Relaxed crystal structures

FePd (P4/mmm), relaxed in OFR2:
{"group": "P4/mmm", "cell": {"a": 2.674, "c": 3.735}, "sites": [["Fe", "1a", 0, 0, 0], ["Pd", "1d", 0.5, 0.5, 0.5]]}
